Relaxed structures from a DFT study of these cases:
- an O vacancy with added NH near the interface of amorphous SiO2 on amorphous InGaZnO4 (model 2)
- an O vacancy near the interface of amorphous SiO2 on amorphous InGaZnO4 (model 2)

They can include metastable forms and reference structures, such as a clean host or a free molecule. Learned potentials proposed many of the starting structures, and made any amorphous part.

A periodic cell (Ga20HIn20NO149Si35Zn20, charge +1, net moment 1 μB), relaxed in r2SCAN:
246
Lattice="11 0 0 0 11 0 0 0 26.7144" pbc="T T T"
O 3.437 9.006 0.15
In 10.957 9.167 0.129
Zn 9.247 1.304 0.251
N 7.33 4.411 0.354
In 8.676 6.185 0.526
O 7.411 1.646 0.595
Zn 10.845 3.733 0.683
O 6.763 9.535 0.8
Zn 6.091 0.422 0.939
H 4.204 5.661 0.894
O 6.568 6.906 0.862
Ga 2.637 10.587 1.111
O 9.828 10.651 1.051
Zn 2.487 7.58 1.185
O 9.657 7.93 1.403
O 3.924 6.253 1.62
O 4.383 0.081 1.679
Zn 2.502 2.613 1.768
O 1.442 9.288 1.82
O 9.687 2.641 1.939
In 7.641 3.219 2.146
O 1.173 4.113 2.085
O 1.77 0.928 2.183
O 9.356 5.39 2.336
In 8.345 9.404 2.343
Zn 10.665 0.767 2.501
O 3.833 3.523 2.726
Zn 10.668 6.872 2.725
In 5.721 6.733 2.765
O 1.565 6.931 2.899
In 2.747 5.205 3.305
Ga 4.678 10.331 3.376
O 6.604 2.058 3.47
O 7.501 7.67 3.48
In 10.84 3.615 3.64
O 6.763 5.057 3.621
Ga 1.771 8.691 3.645
O 3.676 8.782 3.588
O 8.99 10.934 3.569
O 6.479 10.233 3.711
Zn 4.794 2.453 4.007
Ga 8.503 5.873 3.993
O 0.21 1.689 4.236
Zn 1.972 0.896 4.325
O 4.406 6.273 4.378
O 3.936 0.647 4.45
Ga 7.405 0.75 4.517
O 9.994 6.896 4.607
O 1.02 10.077 4.623
O 9.213 4.215 4.678
O 1.522 4.66 5.071
Zn 6.947 8.694 5.141
Zn 10.142 0.169 5.175
Ga 5.744 5.093 5.325
O 4.481 3.696 5.522
Ga 3.753 7.733 5.482
O 1.849 7.804 5.5
O 8.698 1.392 5.727
O 5.082 9.013 5.93
O 6.673 6.702 6.077
O 8.347 9.601 6.107
O 6.235 0.956 6.24
Ga 2.713 3.641 6.156
In 0.228 6.317 6.194
O 2.378 1.802 6.263
In 4.354 0.073 6.493
In 9.095 3.278 6.549
O 7.004 4.202 6.453
Ga 1.125 9.486 6.459
O 0.027 10.975 6.933
O 4.029 6.664 7.018
O 2.747 9.869 7.229
Zn 7.933 0.391 7.331
Zn 6.218 2.644 7.345
O 9.544 5.335 7.295
Ga 7.711 5.782 7.343
Ga 0.924 1.484 7.437
O 10.902 8.318 7.433
O 10.966 3.045 7.502
Zn 5.627 7.745 7.483
Ga 9.072 8.828 7.577
O 2.835 4.115 7.911
O 8.071 2.272 8.195
O 1.106 6.095 8.186
Ga 3.009 5.964 8.358
O 8.149 7.433 8.352
O 4.455 0.624 8.564
Zn 0.1 4.492 8.816
O 8.415 10.119 8.792
Zn 3.374 2.495 8.859
O 5.419 3.045 9.04
O 5.439 8.754 9.026
O 1.716 1.393 9.094
O 7.18 5.25 9.085
Ga 0.685 7.821 9.226
In 3.565 9.723 9.158
O 2.601 7.753 9.528
O 4.178 5.747 9.811
Ga 8.727 6.16 9.795
Ga 8.614 2.689 9.885
Ga 5.659 4.634 9.941
O 0.522 9.573 10.021
Zn 9.848 10.565 10.05
O 9.986 1.497 10.175
O 9.475 4.376 10.215
O 10.336 7.064 10.204
In 7.056 8.928 10.28
In 5.258 1.321 10.46
Ga 0.723 1.975 10.504
O 3.667 2.625 10.846
O 1.034 3.82 10.778
O 3.512 10.598 11.046
O 7.354 2.133 11.142
Ga 3.706 7.076 11.12
O 7.894 7.105 11.17
O 6.101 10.596 11.304
O 8.735 9.726 11.527
Ga 2.729 3.917 11.64
In 1.586 10.112 11.726
O 5.89 4.72 11.771
O 5.311 7.85 11.844
Zn 10.555 4.654 11.936
O 0.93 1.098 12.088
O 2.971 5.683 12.219
In 9.659 7.932 12.241
O 2.716 8.263 12.262
In 7.617 0.369 12.457
Zn 6.907 3.37 12.704
In 4.408 9.623 12.74
O 10.784 6.294 12.842
In 6.689 6.402 12.759
Zn 1.469 7.043 13.155
O 0.308 9.055 13.272
O 2.565 3.414 13.409
O 6.129 1.816 13.483
O 8.074 4.732 13.53
O 10.335 3.46 13.611
O 8.987 0.731 13.843
O 8.155 7.572 13.82
O 2.446 10.48 13.782
In 0.939 2.087 13.878
In 3.455 5.064 14.244
O 5.602 10.444 14.185
O 5.263 6.212 14.392
Si 1.137 9.845 14.459
Si 9.163 4.089 14.575
Si 5.585 0.959 14.758
O 0.167 0.057 14.977
O 2.165 6.491 15.072
Si 9.527 10.975 15.131
O 4.132 1.478 15.274
Si 8.153 8.103 15.345
O 8.953 9.492 15.317
O 8.276 3.01 15.404
O 4.016 8.228 15.618
O 1.609 2.439 15.729
Si 5.284 7.221 15.695
O 1.421 8.906 15.734
O 9.831 4.996 15.767
O 6.589 8.127 15.797
O 6.595 1.112 16.032
Si 2.506 7.761 16.04
Si 3.13 2.378 16.145
O 3.848 3.948 16.124
O 9.195 0.779 16.485
Si 7.977 1.832 16.461
O 8.862 7.239 16.494
O 5.068 6.194 16.935
Si 9.347 5.827 17.076
Si 4.595 4.724 17.395
O 2.506 7.532 17.627
O 3.101 1.95 17.696
O 5.839 3.849 17.861
O 8.147 5.067 17.858
O 7.949 2.408 17.967
O 10.466 6.154 18.202
O 0.661 0.794 18.458
Si 7.345 3.807 18.459
O 3.525 4.841 18.577
Si 1.946 1.778 18.807
Si 2.515 7.931 19.191
O 1.313 3.195 19.268
O 9.771 9.806 19.335
O 2.933 9.463 19.485
Si 10.784 0.067 19.624
Si 10.783 6.564 19.74
O 1.064 7.541 19.771
O 2.805 1.09 20.007
O 3.587 7.042 19.996
O 7.329 3.804 20.072
Si 3.706 5.446 20.074
O 9.884 1.134 20.476
O 9.633 7.443 20.499
O 0.049 5.171 20.552
O 5.178 5.171 20.594
Si 2.488 10.604 20.555
Si 1.185 4.012 20.656
Si 9.234 9.003 20.679
O 0.893 10.485 20.665
O 2.589 4.752 21.001
O 7.646 9.072 21.066
Si 6.403 4.395 21.246
O 0.917 2.91 21.805
Si 9.405 0.571 21.927
O 9.786 9.947 21.945
O 3.108 10.472 22.022
O 7.786 0.545 22.092
O 7.237 5.481 22.082
O 5.815 3.236 22.2
O 5.594 9.994 22.335
Si 7.189 10.031 22.32
Si 4.323 10.678 23.039
O 10.086 1.483 23.072
Si 0.436 2.375 23.234
O 4.699 1.202 23.397
Si 7.884 5.801 23.498
O 8.556 7.265 23.487
Si 5.147 2.718 23.558
O 9.144 4.825 23.738
O 7.691 9.628 23.828
O 3.807 3.572 23.998
O 1.486 1.475 24.09
O 0.32 3.666 24.19
O 0.492 6.263 24.176
O 3.928 10 24.439
Si 8.712 8.551 24.472
Si 10.52 4.998 24.551
O 6.774 5.514 24.684
O 2.936 7.549 24.651
O 6.216 2.943 24.787
O 10.13 9.07 24.939
Si 1.704 6.637 25.198
Si 3.886 8.688 25.354
Si 3.344 3.95 25.5
O 5.424 8.157 25.484
Si 1.411 1.501 25.718
Si 6.282 4.305 25.686
O 2.331 5.184 25.651
O 8.006 7.918 25.849
O 10.173 5.079 26.149
O 2.618 2.63 26.236
O 1.714 0.021 26.262
O 0.004 2.052 26.316
O 4.726 4.453 26.256
O 1.103 7.347 26.517
Si 6.574 8.211 26.6

A periodic cell (Ga20HIn20NO149Si35Zn20, charge +1, net moment 1 μB), relaxed in r2SCAN:
246
Lattice="11 0 0 0 11 0 0 0 26.7144" pbc="T T T"
O 6.933 1.394 0.047
In 0.029 9.042 0.051
O 3.489 9.048 0.146
Zn 8.981 1.085 0.193
In 8.748 6.161 0.166
H 6.438 4.901 0.356
N 6.891 3.994 0.523
Zn 10.676 3.454 0.633
O 6.747 6.876 0.783
O 6.757 9.459 0.946
Zn 5.881 0.164 1.031
O 9.711 10.489 0.992
Ga 2.518 10.515 1.117
Zn 2.662 7.542 1.244
O 9.765 7.755 1.281
O 9.408 2.369 1.706
O 4.007 6.255 1.687
O 4.201 0.043 1.808
Zn 2.295 2.55 1.751
O 1.424 9.161 1.825
O 0.953 4.048 2.036
O 1.581 0.841 2.142
O 9.078 5.319 2.104
In 8.475 9.242 2.295
Zn 10.748 6.522 2.442
Zn 10.511 0.749 2.455
In 7.867 3.463 2.602
In 5.726 6.734 2.655
O 3.563 3.346 2.877
O 1.54 6.831 2.938
In 2.889 5.248 3.209
O 6.575 2.001 3.337
O 7.509 7.667 3.477
Ga 4.552 10.276 3.49
O 8.929 10.842 3.542
O 6.75 5.099 3.659
Ga 1.638 8.593 3.659
O 3.539 8.761 3.715
O 6.361 10.206 3.758
In 0.077 3.641 3.875
Ga 8.495 5.976 3.873
Zn 4.786 2.407 4.008
O 0.132 1.648 4.226
Zn 1.887 0.831 4.289
O 9.126 4.069 4.402
O 4.443 6.287 4.428
O 10.099 6.716 4.415
O 3.839 0.645 4.498
Ga 7.336 0.7 4.455
O 0.909 10.021 4.624
O 1.56 4.664 5.085
Zn 10.059 0.097 5.171
Zn 6.889 8.711 5.151
Ga 5.718 5.156 5.354
Ga 3.713 7.738 5.483
O 1.787 7.786 5.547
O 4.531 3.672 5.551
O 8.624 1.377 5.655
O 5.032 9.034 5.971
O 6.649 6.753 6.121
O 8.339 9.589 6.097
O 6.174 0.98 6.228
Ga 2.758 3.632 6.159
In 0.237 6.354 6.172
O 2.333 1.818 6.27
In 9.029 3.275 6.447
O 7.014 4.234 6.423
In 4.297 0.095 6.527
Ga 1.081 9.498 6.476
O 10.978 10.991 6.933
O 3.984 6.677 7.035
O 9.528 5.334 7.084
Zn 7.872 0.407 7.308
Zn 6.166 2.687 7.304
Ga 7.725 5.814 7.332
O 2.692 9.888 7.26
Ga 0.875 1.504 7.428
O 10.898 3.059 7.427
O 10.866 8.328 7.445
Zn 5.57 7.761 7.507
Ga 9.043 8.852 7.599
O 2.808 4.13 7.914
O 8.046 2.285 8.146
O 1.062 6.097 8.202
Ga 2.973 5.979 8.38
O 8.191 7.414 8.362
O 4.416 0.635 8.591
Zn 0.085 4.472 8.771
O 8.363 10.141 8.791
Zn 3.341 2.513 8.878
O 5.399 3.072 9.02
O 1.665 1.443 9.089
O 7.19 5.25 9.071
O 5.411 8.759 9.06
Ga 0.656 7.831 9.243
In 3.529 9.73 9.184
O 2.569 7.754 9.543
Ga 8.595 2.705 9.836
O 4.175 5.774 9.815
Ga 8.709 6.18 9.827
Ga 5.654 4.657 9.932
O 0.498 9.592 10.031
Zn 9.815 10.578 10.044
O 9.961 1.513 10.163
O 9.485 4.39 10.165
O 10.316 7.086 10.238
In 7.012 8.95 10.331
In 5.263 1.349 10.451
Ga 0.693 1.986 10.53
O 1.028 3.826 10.799
O 3.669 2.643 10.853
O 7.347 2.156 11.116
Ga 3.704 7.091 11.142
O 3.483 10.606 11.069
O 7.873 7.123 11.191
O 6.082 10.634 11.331
O 8.715 9.745 11.536
Ga 2.724 3.926 11.658
In 1.558 10.12 11.749
O 5.905 4.747 11.76
Zn 10.556 4.664 11.937
O 5.305 7.88 11.877
O 0.905 1.111 12.113
O 2.984 5.69 12.237
In 9.65 7.952 12.264
O 2.701 8.273 12.275
In 7.618 0.401 12.471
Zn 6.92 3.395 12.687
O 10.774 6.303 12.847
In 6.686 6.417 12.791
In 4.386 9.657 12.776
Zn 1.466 7.036 13.159
O 0.292 9.075 13.297
O 2.569 3.422 13.425
O 6.18 1.846 13.504
O 8.077 4.741 13.543
O 10.334 3.468 13.625
O 8.162 7.588 13.846
O 2.433 10.491 13.809
O 8.987 0.739 13.869
In 0.943 2.1 13.914
O 5.607 10.485 14.205
In 3.465 5.064 14.271
O 5.273 6.213 14.422
Si 1.126 9.854 14.491
Si 9.167 4.105 14.594
Si 5.614 1.001 14.779
O 0.164 0.072 15.018
O 2.158 6.492 15.056
O 4.155 1.544 15.248
Si 9.519 10.997 15.169
Si 8.158 8.118 15.375
O 8.954 9.51 15.356
O 8.293 3.042 15.458
O 4.01 8.226 15.62
Si 5.29 7.234 15.719
O 1.641 2.48 15.754
O 9.843 5.03 15.764
O 6.588 8.153 15.806
O 1.419 8.901 15.754
Si 2.502 7.747 16.04
O 6.597 1.163 16.073
Si 3.165 2.414 16.163
O 3.873 3.989 16.183
O 9.188 0.805 16.522
Si 7.981 1.875 16.526
O 8.854 7.248 16.527
O 5.095 6.225 16.972
Si 9.383 5.843 17.093
Si 4.649 4.752 17.452
O 2.515 7.452 17.614
O 3.173 1.94 17.696
O 5.909 3.891 17.895
O 8.221 5.082 17.926
O 7.971 2.439 18.042
O 10.545 6.157 18.175
O 0.73 0.8 18.411
Si 7.391 3.851 18.551
O 3.646 4.842 18.689
Si 2.014 1.769 18.804
Si 2.54 7.907 19.165
O 9.832 9.772 19.241
O 1.413 3.194 19.273
O 2.93 9.46 19.364
Si 10.821 0.053 19.543
Si 10.84 6.54 19.727
O 1.102 7.537 19.777
O 2.863 1.059 19.997
O 3.616 7.072 20.016
O 7.352 3.92 20.169
Si 3.794 5.486 20.176
O 9.883 1.128 20.339
O 0.127 5.147 20.529
O 9.67 7.417 20.453
Si 2.513 10.561 20.486
Si 9.269 8.983 20.588
O 0.916 10.491 20.61
Si 1.269 3.997 20.67
O 5.262 5.335 20.778
O 7.677 9.029 20.959
O 2.66 4.748 21.058
Si 6.418 4.417 21.4
Si 9.356 0.585 21.781
O 0.985 2.857 21.788
O 9.788 9.973 21.83
O 7.734 0.52 21.909
O 3.149 10.317 21.925
O 5.667 3.167 22.107
Si 7.221 9.984 22.217
O 5.634 9.832 22.328
O 7.213 5.266 22.504
O 9.995 1.53 22.923
Si 4.333 10.518 22.974
Si 0.439 2.237 23.163
O 4.702 1.048 23.303
Si 5.128 2.573 23.484
O 9.595 4.908 23.469
O 8.681 7.29 23.456
Si 8.217 5.744 23.669
O 7.831 9.686 23.706
O 1.314 1.142 24.006
O 3.805 3.323 24.106
O 0.501 3.44 24.238
O 0.932 5.987 24.267
Si 8.828 8.609 24.387
O 3.856 9.854 24.357
Si 10.802 4.85 24.517
O 6.324 2.753 24.599
O 3.214 7.301 24.823
O 10.289 9.048 24.835
O 7.672 5.541 25.176
Si 2.034 6.348 25.397
Si 3.971 8.627 25.382
O 5.553 8.274 25.488
Si 1.117 1.209 25.628
Si 3.324 3.451 25.644
O 8.127 8.193 25.836
O 2.714 4.918 25.917
O 10.317 4.901 26.085
O 10.693 1.774 26.154
O 2.251 2.325 26.221
Si 6.21 2.751 26.204
O 1.474 10.764 26.266
O 4.629 2.998 26.561
O 1.292 7.134 26.599
Si 6.691 8.228 26.594

A periodic cell (Ga20HIn20NO149Si35Zn20, charge +1, net moment 1 μB), relaxed in HSE06:
246
Lattice="11 0 0 0 11 0 0 0 26.7144" pbc="T T T"
In 8.369 5.684 0.047
O 6.964 1.373 0.065
In 10.984 9.099 0.089
Zn 9.029 1.174 0.191
O 3.524 9.064 0.156
Zn 10.716 3.539 0.638
N 7.224 3.885 0.554
H 4.191 5.716 0.842
O 6.674 6.843 0.764
Zn 5.909 0.087 0.945
O 6.829 9.414 0.956
O 9.745 10.6 1.007
Ga 2.55 10.58 1.127
Zn 2.6 7.641 1.228
O 9.828 7.919 1.396
O 4.029 6.258 1.625
O 9.48 2.439 1.746
Zn 2.354 2.614 1.727
O 4.253 0.06 1.791
O 1.449 9.237 1.833
O 0.994 4.102 2.066
O 9.111 5.379 2.072
O 1.654 0.913 2.17
Zn 10.77 6.558 2.331
In 8.545 9.276 2.309
Zn 10.547 0.794 2.447
In 7.857 3.442 2.621
In 5.83 6.73 2.677
O 3.645 3.463 2.796
O 1.606 6.867 2.877
In 2.82 5.242 3.317
O 6.587 2.03 3.428
O 7.545 7.678 3.5
Ga 4.571 10.319 3.482
O 8.925 10.868 3.562
O 6.78 5.118 3.669
Ga 1.654 8.629 3.652
O 3.559 8.794 3.682
In 0.039 3.647 3.84
Ga 8.559 5.989 3.819
O 6.362 10.215 3.791
Zn 4.778 2.45 3.982
O 0.143 1.673 4.225
Zn 1.899 0.852 4.294
O 4.458 6.336 4.326
O 9.12 4.078 4.392
O 10.166 6.683 4.394
O 3.858 0.675 4.507
Ga 7.343 0.699 4.477
O 0.933 10.044 4.629
O 1.553 4.654 5.069
Zn 10.074 0.134 5.167
Zn 6.895 8.726 5.154
Ga 5.729 5.171 5.34
Ga 3.722 7.765 5.448
O 4.486 3.754 5.487
O 1.8 7.803 5.507
O 8.622 1.379 5.679
O 5.026 9.04 5.972
O 6.615 6.738 6.134
O 8.336 9.59 6.116
Ga 2.752 3.649 6.173
In 0.232 6.393 6.16
O 6.176 0.976 6.276
O 2.338 1.842 6.276
In 9.014 3.276 6.427
O 7.005 4.226 6.423
In 4.308 0.102 6.535
Ga 1.095 9.526 6.474
O 10.998 0.011 6.926
O 3.955 6.674 6.982
O 9.523 5.332 7.076
Zn 7.883 0.401 7.323
Zn 6.203 2.678 7.343
Ga 7.714 5.806 7.328
O 2.706 9.897 7.262
Ga 0.876 1.529 7.426
O 10.884 3.068 7.383
O 10.878 8.349 7.432
Zn 5.533 7.753 7.505
Ga 9.049 8.85 7.602
O 2.826 4.151 7.915
O 8.066 2.295 8.159
O 1.05 6.107 8.16
O 8.204 7.402 8.335
Ga 2.963 6 8.364
O 4.403 0.64 8.602
Zn 10.969 4.528 8.674
O 8.372 10.125 8.802
Zn 3.327 2.535 8.901
O 5.399 3.08 9.035
O 1.644 1.488 9.091
O 7.176 5.269 9.067
O 5.413 8.761 9.056
Ga 0.65 7.845 9.239
In 3.54 9.728 9.184
O 2.555 7.752 9.514
O 4.18 5.803 9.794
Ga 8.69 6.201 9.822
Ga 8.599 2.708 9.852
Ga 5.646 4.673 9.931
O 0.49 9.594 10.044
O 9.481 4.404 10.141
Zn 9.807 10.581 10.067
O 9.959 1.518 10.186
O 10.3 7.101 10.216
In 7.002 8.969 10.33
In 5.265 1.363 10.442
Ga 0.686 1.996 10.549
O 3.688 2.654 10.87
O 1.031 3.808 10.869
O 7.346 2.161 11.121
Ga 3.695 7.076 11.147
O 3.469 10.576 11.064
O 7.855 7.144 11.182
O 6.079 10.652 11.303
O 8.693 9.744 11.544
Ga 2.721 3.905 11.696
O 5.92 4.764 11.751
In 1.552 10.115 11.751
Zn 10.563 4.672 11.934
O 5.286 7.881 11.881
O 0.919 1.105 12.122
O 3 5.672 12.246
In 9.63 7.959 12.26
O 2.684 8.257 12.253
In 7.591 0.403 12.471
Zn 6.905 3.4 12.694
O 10.761 6.324 12.817
In 6.673 6.428 12.785
In 4.362 9.642 12.766
Zn 1.449 7.048 13.176
O 0.294 9.06 13.294
O 6.165 1.839 13.498
O 2.579 3.425 13.463
O 10.329 3.462 13.618
O 8.07 4.732 13.555
O 8.144 7.583 13.836
O 2.433 10.461 13.797
O 8.963 0.695 13.863
In 0.937 2.113 13.909
O 5.587 10.481 14.169
In 3.457 5.077 14.287
O 5.267 6.213 14.418
Si 1.123 9.845 14.484
Si 9.163 4.088 14.591
Si 5.601 0.985 14.765
O 0.155 0.057 14.995
O 2.162 6.506 15.062
Si 9.515 10.966 15.156
O 4.152 1.527 15.252
O 8.966 9.476 15.349
O 8.3 3.008 15.438
Si 8.155 8.096 15.37
O 4.019 8.223 15.624
O 1.634 2.437 15.749
Si 5.29 7.224 15.72
O 9.849 5.001 15.761
O 6.591 8.134 15.813
O 1.425 8.905 15.752
O 6.597 1.128 16.046
Si 2.51 7.759 16.047
Si 3.155 2.394 16.159
O 3.852 3.974 16.172
O 9.182 0.769 16.506
Si 7.979 1.839 16.498
O 8.857 7.217 16.504
O 5.08 6.204 16.957
Si 9.383 5.818 17.083
Si 4.639 4.73 17.434
O 2.526 7.478 17.619
O 3.165 1.928 17.692
O 5.904 3.868 17.844
O 8.213 5.051 17.888
O 7.96 2.406 18.006
O 10.527 6.146 18.176
O 0.741 0.775 18.435
Si 7.383 3.819 18.502
O 3.641 4.825 18.67
Si 2.021 1.75 18.811
Si 2.549 7.903 19.177
O 1.415 3.171 19.279
O 9.849 9.768 19.276
O 2.957 9.444 19.409
Si 10.843 0.038 19.578
Si 10.84 6.535 19.721
O 1.105 7.526 19.762
O 2.884 1.047 19.994
O 3.618 7.047 20.011
O 7.347 3.873 20.108
Si 3.794 5.462 20.157
O 9.915 1.118 20.373
O 0.136 5.142 20.512
O 9.683 7.415 20.455
Si 2.541 10.56 20.514
Si 9.286 8.978 20.619
O 0.946 10.481 20.638
Si 1.271 3.99 20.664
O 5.261 5.291 20.734
O 2.664 4.735 21.044
O 7.699 9.035 20.993
Si 6.485 4.463 21.342
Si 9.394 0.575 21.813
O 0.989 2.87 21.796
O 7.777 0.52 21.946
O 9.814 9.964 21.857
O 3.182 10.356 21.956
O 5.835 3.26 22.198
O 7.364 5.455 22.231
O 5.663 9.868 22.34
Si 7.253 9.992 22.253
O 10.042 1.511 22.954
Si 4.381 10.582 22.984
Si 0.461 2.263 23.18
O 4.759 1.119 23.263
O 9.624 4.976 23.414
O 8.829 7.379 23.394
Si 5.242 2.617 23.524
Si 8.259 5.859 23.505
O 7.83 9.689 23.75
O 1.378 1.216 24.032
O 3.915 3.383 24.126
O 0.48 3.476 24.236
O 0.97 5.985 24.274
Si 8.866 8.631 24.413
O 3.929 9.941 24.391
Si 10.789 4.891 24.496
O 6.393 2.724 24.673
O 3.226 7.384 24.801
O 7.522 5.607 24.889
O 10.287 9.163 24.883
Si 2.067 6.406 25.373
Si 4.014 8.685 25.383
O 5.587 8.315 25.507
Si 1.204 1.298 25.652
Si 3.447 3.539 25.653
O 8.172 8.105 25.828
O 2.844 5.021 25.929
O 10.251 4.927 26.045
O 10.794 1.86 26.203
O 2.364 2.417 26.226
Si 6.317 2.805 26.284
O 1.549 10.853 26.284
O 4.749 3.199 26.605
O 1.309 7.156 26.58
Si 6.755 8.203 26.582

A periodic cell (Ga20HIn20NO149Si35Zn20), relaxed in HSE06:
246
Lattice="11 0 0 0 11 0 0 0 26.7144" pbc="T T T"
O 6.961 1.388 0.092
In 8.359 5.647 0.058
In 0.007 9.046 0.071
O 3.53 9.074 0.117
Zn 9.002 1.121 0.181
Zn 10.712 3.482 0.608
N 6.985 3.998 0.627
H 6.206 4.634 0.793
O 6.756 6.883 0.765
Zn 5.891 0.094 0.95
O 6.838 9.443 0.923
O 9.758 10.559 0.991
Ga 2.547 10.541 1.095
Zn 2.704 7.577 1.227
O 9.814 7.879 1.359
O 9.46 2.399 1.71
Zn 2.343 2.59 1.73
O 4.038 6.291 1.719
O 4.238 0.031 1.796
O 1.485 9.183 1.81
O 0.98 4.065 2.012
O 1.64 0.874 2.135
O 9.111 5.348 2.067
Zn 10.758 6.537 2.315
In 8.542 9.245 2.28
Zn 10.543 0.781 2.422
In 7.864 3.437 2.579
In 5.766 6.754 2.651
O 3.547 3.38 2.938
O 1.539 6.841 2.933
In 2.907 5.293 3.213
O 6.599 2.026 3.421
O 7.512 7.677 3.478
Ga 4.56 10.297 3.485
O 8.93 10.839 3.544
Ga 1.651 8.603 3.634
O 6.775 5.125 3.663
O 3.548 8.784 3.737
In 0.087 3.66 3.828
Ga 8.529 5.987 3.802
O 6.353 10.209 3.789
Zn 4.802 2.428 4.027
Zn 1.906 0.837 4.25
O 0.159 1.674 4.202
Ga 7.361 0.679 4.44
O 9.148 4.056 4.37
O 4.459 6.306 4.439
O 10.108 6.698 4.412
O 3.851 0.654 4.51
O 0.929 10.027 4.61
Zn 10.097 0.137 5.139
O 1.56 4.671 5.08
Zn 6.89 8.71 5.141
Ga 5.752 5.172 5.336
O 1.791 7.807 5.543
Ga 3.719 7.753 5.48
O 4.56 3.701 5.577
O 8.624 1.354 5.659
O 5.033 9.04 5.995
Ga 2.776 3.656 6.145
In 0.26 6.37 6.118
O 8.314 9.588 6.123
O 6.638 6.745 6.158
O 6.167 0.981 6.272
O 2.355 1.848 6.282
In 9.016 3.26 6.387
O 7.048 4.239 6.416
In 4.306 0.095 6.53
Ga 1.099 9.512 6.461
O 0.007 0.007 6.909
O 9.55 5.326 7.09
O 3.948 6.719 7.052
Zn 7.864 0.398 7.297
Zn 6.172 2.704 7.292
Ga 7.74 5.808 7.331
O 2.698 9.906 7.273
Ga 0.889 1.525 7.409
O 10.865 3.042 7.377
O 10.878 8.356 7.448
Zn 5.554 7.76 7.513
Ga 9.056 8.852 7.591
O 2.818 4.149 7.902
O 8.056 2.292 8.139
O 1.048 6.116 8.171
Ga 2.953 5.982 8.379
O 8.224 7.406 8.352
O 4.404 0.635 8.606
Zn 10.921 4.55 8.602
O 8.374 10.129 8.8
Zn 3.324 2.536 8.886
O 5.405 3.088 9.018
O 1.64 1.491 9.089
O 7.177 5.279 9.074
O 5.42 8.754 9.078
Ga 0.646 7.839 9.233
In 3.545 9.719 9.179
O 2.553 7.757 9.554
Ga 8.602 2.714 9.82
O 4.154 5.777 9.823
Ga 8.694 6.206 9.83
Ga 5.644 4.675 9.925
Zn 9.822 10.591 10.043
O 9.487 4.408 10.134
O 0.488 9.59 10.052
O 9.954 1.525 10.198
O 10.309 7.099 10.241
In 7.033 8.99 10.304
In 5.284 1.368 10.412
Ga 0.685 2.003 10.544
O 3.704 2.652 10.862
O 1.044 3.797 10.913
O 7.355 2.172 11.107
O 3.47 10.565 11.065
Ga 3.678 7.083 11.151
O 7.857 7.158 11.186
O 6.091 10.659 11.299
O 8.711 9.755 11.538
Ga 2.744 3.903 11.697
O 5.923 4.767 11.751
In 1.555 10.11 11.751
Zn 10.575 4.684 11.922
O 5.271 7.872 11.896
O 0.918 1.1 12.118
O 2.989 5.676 12.26
In 9.638 7.964 12.255
O 2.68 8.26 12.285
In 7.621 0.42 12.441
Zn 6.914 3.404 12.681
O 10.752 6.321 12.841
In 6.67 6.438 12.776
In 4.373 9.647 12.756
Zn 1.443 7.045 13.185
O 0.289 9.067 13.304
O 6.194 1.835 13.494
O 2.621 3.416 13.468
O 10.338 3.456 13.621
O 8.075 4.728 13.563
O 8.145 7.587 13.838
O 2.43 10.478 13.803
O 8.954 0.679 13.878
In 0.96 2.117 13.895
O 5.579 10.479 14.176
In 3.469 5.089 14.281
O 5.28 6.219 14.427
Si 1.125 9.852 14.487
Si 9.173 4.082 14.59
Si 5.614 0.985 14.754
O 0.158 0.06 15.008
O 2.168 6.504 15.078
O 4.168 1.545 15.233
Si 9.52 10.957 15.166
O 8.314 3.006 15.449
Si 8.159 8.092 15.373
O 8.988 9.461 15.373
O 4.024 8.228 15.629
O 1.647 2.449 15.74
Si 5.298 7.234 15.723
O 9.862 4.994 15.763
O 6.595 8.15 15.816
O 1.433 8.909 15.754
O 6.6 1.128 16.045
Si 3.172 2.41 16.138
Si 2.517 7.763 16.052
O 3.873 3.987 16.166
O 9.181 0.759 16.516
Si 7.982 1.833 16.5
O 8.835 7.193 16.509
O 5.094 6.217 16.966
Si 9.399 5.809 17.085
Si 4.656 4.739 17.432
O 2.538 7.489 17.625
O 3.189 1.939 17.67
O 5.928 3.886 17.842
O 8.258 5.03 17.922
O 7.956 2.393 18.013
O 10.558 6.163 18.154
O 0.771 0.771 18.403
Si 7.398 3.809 18.517
O 3.655 4.822 18.665
Si 2.041 1.755 18.783
Si 2.574 7.902 19.186
O 9.888 9.76 19.239
O 1.426 3.171 19.255
O 2.984 9.441 19.422
Si 10.87 0.04 19.548
Si 10.861 6.533 19.708
O 1.134 7.514 19.775
O 2.911 1.057 19.962
O 3.647 7.04 20.008
O 7.346 3.851 20.122
Si 3.803 5.452 20.156
O 9.929 1.122 20.321
O 9.701 7.418 20.429
O 0.135 5.13 20.488
Si 2.567 10.579 20.505
Si 1.271 3.98 20.647
Si 9.307 8.982 20.584
O 0.971 10.499 20.618
O 5.26 5.257 20.743
O 7.718 9.037 20.942
O 2.658 4.736 21.03
Si 6.49 4.443 21.363
Si 9.393 0.587 21.761
O 0.993 2.853 21.768
O 9.829 9.98 21.81
O 7.775 0.523 21.868
O 3.21 10.414 21.946
O 5.851 3.243 22.229
O 7.364 5.455 22.229
Si 7.268 9.994 22.204
O 5.679 9.85 22.293
O 10.019 1.532 22.903
Si 4.418 10.568 22.98
Si 0.449 2.257 23.157
O 4.849 1.08 23.317
O 9.632 4.99 23.392
O 8.823 7.397 23.357
Si 8.27 5.874 23.497
Si 5.264 2.605 23.567
O 7.869 9.721 23.694
O 1.34 1.186 24
O 3.9 3.328 24.122
O 0.478 3.475 24.2
O 0.947 5.999 24.291
O 3.936 9.879 24.344
Si 8.886 8.651 24.38
Si 10.785 4.886 24.489
O 6.401 2.777 24.72
O 3.238 7.335 24.805
O 10.319 9.153 24.847
O 7.547 5.627 24.885
Si 2.073 6.366 25.393
Si 4.026 8.644 25.367
O 5.601 8.294 25.49
Si 1.154 1.247 25.624
Si 3.395 3.474 25.648
O 8.183 8.165 25.785
O 2.779 4.944 25.887
O 10.225 4.881 26.029
O 10.733 1.811 26.138
O 2.286 2.371 26.202
Si 6.273 2.806 26.337
O 1.516 10.809 26.257
O 4.657 3.027 26.6
O 1.337 7.134 26.603
Si 6.778 8.217 26.562
